Relaxed point defects in Ba4In2Te2Se5 (P4/mbm)

Each is one defect in a periodic cell, named by the atoms that it adds and removes. Nearby atoms may have rearranged, and its site needn't be the most stable one. Unless it was free, the lattice is the bulk crystal's, which may come from another functional.

Zn in place of one In atom (Ba16In7Se20Te8Zn, charge +1), loosely relaxed in r2SCAN+rVV10:
52
Lattice="-8.6053 -8.6053 0 8.6053 -8.6053 0 0 -8.6053 11.3377" pbc="T T T"
Se 0.017 -17.175 0.049
Se -4.276 -12.892 0.047
Ba -2.947 -9.949 0.003
Se -0.01 -8.632 0.045
Ba -5.642 -7.256 0
Ba -1.333 -5.635 0.019
Ba 1.334 -2.967 0.016
Se 4.27 -12.923 0.051
Se -2.932 -15.849 2.225
Se 0.863 -13.774 2.234
Se 7.23 -11.523 2.247
Se -5.668 -9.983 2.246
Se 2.934 -9.98 2.216
Se -2.922 -7.252 2.25
Se -0.882 -12.025 2.277
Se 1.375 -5.668 2.251
Ba -0.062 -17.216 3.306
Ba -4.303 -12.984 3.307
Ba 4.319 -12.837 3.306
Ba 0.086 -8.595 3.306
In -4.3 -8.614 3.896
In 4.304 -8.616 3.891
In 0 -4.292 3.914
Zn -0.01 -12.896 4.423
Te 2.699 -15.605 5.573
Te -2.689 -10.219 5.576
Te -1.569 -5.87 5.646
Te 1.562 -19.937 5.66
Te -1.566 -14.498 5.727
Te 1.586 -11.342 5.738
Te 5.854 -10.169 5.676
Te 2.746 -7.046 5.66
In 4.308 -17.21 7.295
In -0.001 -21.523 7.399
In -4.308 -17.205 7.433
In 0.005 -12.922 7.476
Ba -0.031 -17.183 8.065
Ba -4.283 -12.936 8.065
Ba 4.263 -12.883 8.067
Ba 0.02 -8.636 8.066
Se 2.963 -18.553 8.984
Se 5.654 -15.862 8.982
Se -1.377 -20.144 9.061
Se -2.959 -15.861 9.147
Se -7.23 -14.288 9.067
Se 1.377 -14.296 9.13
Se -1.379 -11.543 9.115
Se 2.956 -9.94 9.149
Ba -1.397 -22.899 11.174
Ba 1.388 -20.119 11.174
Ba 5.635 -18.54 11.326
Ba 2.979 -15.881 11.333

Zn in place of one In atom (Ba32In15Se40Te16Zn, charge -1), relaxed in r2SCAN+rVV10:
104
Lattice="8.6053 8.6053 -11.3377 8.6053 -8.6053 -11.3377 -8.6053 8.6053 -11.3377" pbc="T T T"
Te 10.17 5.871 -28.352
Te 5.86 7.033 -28.352
In 8.604 4.302 -26.602
In 4.293 8.598 -26.598
Ba 4.298 4.3 -25.945
Se 9.972 2.925 -24.941
Se 7.239 5.679 -24.938
Se 2.924 7.226 -24.927
Se 5.656 9.96 -24.919
Ba 11.574 1.331 -22.687
Ba 7.273 2.974 -22.68
Se 4.308 4.309 -22.685
Se 12.904 4.295 -22.685
Ba 9.939 5.631 -22.68
Ba 5.638 7.274 -22.686
Ba 2.972 9.939 -22.686
Ba 1.329 14.241 -22.68
Ba 2.943 1.359 -22.631
Ba 1.316 5.617 -22.643
Se 14.243 1.334 -20.47
Se 2.969 7.269 -20.468
Se 2.932 -1.37 -20.429
Se 11.523 -1.388 -20.435
Se 5.672 1.371 -20.432
Se 9.986 2.936 -20.429
Se 1.329 2.972 -20.401
Se -1.328 5.632 -20.398
Se 7.227 5.67 -20.427
Se 5.689 9.992 -20.437
Se 1.367 11.527 -20.429
Se -1.365 14.289 -20.427
Ba 8.601 0 -19.423
Ba -0.003 0.089 -19.403
Ba 4.215 4.305 -19.403
Ba 0.005 8.517 -19.402
In 4.305 -0.001 -18.764
In 12.898 -0.012 -18.769
Zn 0.005 4.304 -18.844
In 8.608 4.303 -18.77
In 4.317 8.616 -18.77
In 0.002 12.909 -18.771
Te -1.53 2.774 -17.143
Te 1.531 5.83 -17.141
Te 10.171 -2.742 -17.018
Te 5.877 -1.57 -17.012
Te 2.737 1.56 -17.014
Te 11.334 1.555 -17.017
Te 7.034 2.741 -17.017
Te 10.177 5.864 -17.014
Te -2.737 7.045 -17.011
Te 5.878 7.05 -17.015
Te 2.744 10.175 -17.017
Te -1.565 11.341 -17.016
In -0.001 4.301 -15.381
In 8.605 -4.303 -15.257
In 4.302 -0.001 -15.259
In 8.604 4.301 -15.265
In -4.305 8.607 -15.259
In 4.309 8.613 -15.261
Ba 4.306 -4.3 -14.607
Ba -0.02 0.033 -14.644
Ba 8.602 -0.006 -14.606
Ba -4.269 4.283 -14.644
Ba 4.268 4.322 -14.645
Ba 0.019 8.57 -14.644
Se 9.977 -5.676 -13.598
Se 7.235 -2.932 -13.595
Se 2.929 -1.371 -13.594
Se 5.672 1.375 -13.597
Se 1.353 2.948 -13.634
Se 9.981 2.934 -13.603
Se -1.352 5.656 -13.633
Se 7.229 5.669 -13.601
Se -5.672 7.23 -13.595
Se 2.949 7.25 -13.581
Se -2.929 9.976 -13.596
Se 5.681 9.985 -13.592
Se 0.002 0.004 -11.356
Ba 2.971 1.332 -11.377
Ba -1.323 2.979 -11.371
Se -4.298 4.304 -11.356
Se 4.299 4.3 -11.356
Ba 1.324 5.626 -11.371
Ba -2.969 7.273 -11.377
Se -0.001 8.601 -11.356
Ba 7.291 -5.619 -11.306
Ba 5.663 -1.361 -11.292
Se 8.613 0.004 -11.347
Ba 7.277 2.969 -11.343
Ba 5.634 7.27 -11.349
Se 8.598 8.6 -11.348
Se 2.935 -1.374 -9.091
Se 5.675 1.369 -9.094
Se 1.371 2.932 -9.108
Se -1.369 5.674 -9.107
Ba 4.394 -4.308 -8.064
Ba 0.007 0.001 -8.085
Ba -4.301 4.307 -8.085
Ba 4.304 4.297 -8.085
In 4.305 0 -7.427
In 0.002 4.304 -7.441
Te 2.73 1.57 -5.677
Te -1.564 2.742 -5.682
Ba 0.002 0.002 -3.269

Zn in place of one In atom (Ba32In15Se40Te16Zn, atomic moments summing to 0.6 μB), relaxed in r2SCAN+rVV10:
104
Lattice="8.6053 8.6053 -11.3377 8.6053 -8.6053 -11.3377 -8.6053 8.6053 -11.3377" pbc="T T T"
Te 10.163 5.876 -28.342
Te 5.862 7.033 -28.35
In 8.601 4.302 -26.592
In 4.3 8.602 -26.597
Ba 4.299 4.299 -25.951
Se 9.975 2.931 -24.928
Se 7.231 5.673 -24.923
Se 2.933 7.236 -24.919
Se 5.672 9.978 -24.938
Ba 11.574 1.327 -22.682
Ba 7.28 2.968 -22.674
Se 4.31 4.307 -22.673
Se 12.905 4.299 -22.673
Ba 9.937 5.634 -22.673
Ba 5.642 7.28 -22.677
Se 0.003 8.613 -22.674
Ba 2.975 9.941 -22.677
Ba 1.331 14.237 -22.673
Ba 2.955 1.349 -22.639
Ba 1.321 5.625 -22.649
Se 14.255 1.341 -20.461
Se 2.96 7.259 -20.45
Se 2.936 -1.37 -20.426
Se 11.528 -1.38 -20.43
Se 5.676 1.367 -20.429
Se 9.99 2.935 -20.428
Se 1.342 2.976 -20.42
Se -1.33 5.639 -20.412
Se 7.233 5.667 -20.425
Se 5.685 9.985 -20.433
Se 1.366 11.532 -20.427
Se -1.365 14.291 -20.425
Ba 8.604 -0.002 -19.41
Ba 0.005 0.064 -19.394
Ba 4.247 4.302 -19.386
Ba -0.004 8.549 -19.391
Zn 0.026 4.324 -18.895
In 4.311 -0.004 -18.758
In 12.906 -0.009 -18.767
In 8.614 4.301 -18.764
In 4.315 8.613 -18.763
In 0.002 12.911 -18.763
Te -1.481 2.787 -17.16
Te 1.492 5.815 -17.146
Te 10.171 -2.736 -17.01
Te 5.876 -1.575 -17.006
Te 2.746 1.565 -17.01
Te 11.354 1.57 -17.014
Te 7.048 2.732 -17.009
Te 10.175 5.868 -17.005
Te -2.741 7.04 -17.006
Te 5.867 7.037 -17.008
Te 2.745 10.175 -17.011
Te -1.563 11.34 -17.009
In 8.605 -4.302 -15.251
In 4.303 -0.002 -15.255
In -0.003 4.297 -15.336
In 8.605 4.302 -15.254
In -4.305 8.607 -15.254
In 4.306 8.609 -15.255
Ba 4.305 -4.296 -14.61
Ba -0.01 0.023 -14.639
Ba 8.6 -0.003 -14.611
Ba -4.282 4.294 -14.636
Ba 4.279 4.309 -14.634
Ba 0.008 8.579 -14.636
Se 9.979 -5.674 -13.587
Se 7.234 -2.929 -13.586
Se 2.929 -1.369 -13.586
Se 5.672 1.37 -13.587
Se 1.357 2.944 -13.612
Se 9.978 2.929 -13.59
Se -1.36 5.653 -13.612
Se 7.234 5.673 -13.587
Se -5.671 7.232 -13.586
Se 2.937 7.237 -13.589
Se -2.933 9.977 -13.587
Se 5.677 9.976 -13.584
Ba 2.972 1.33 -11.361
Ba -1.324 2.978 -11.357
Ba 1.325 5.624 -11.356
Ba -2.97 7.272 -11.361
Ba 7.286 -5.618 -11.314
Ba 5.655 -1.351 -11.297
Se 0.003 0.004 -11.35
Ba 7.274 2.974 -11.336
Se -4.3 4.301 -11.349
Se 4.299 4.302 -11.349
Ba 5.632 7.27 -11.341
Se 0 8.599 -11.35
Se 8.605 8.603 -11.337
Se 2.938 -1.371 -9.086
Se 5.671 1.373 -9.091
Se 1.372 2.932 -9.102
Se -1.368 5.672 -9.099
Ba 4.374 -4.307 -8.054
Ba 0.01 0.002 -8.072
Ba -4.299 4.308 -8.071
Ba 4.301 4.298 -8.071
In 4.305 0.003 -7.42
In 0.004 4.303 -7.433
Te 2.731 1.572 -5.671
Te -1.559 2.737 -5.674
Ba 0.008 0.001 -3.274
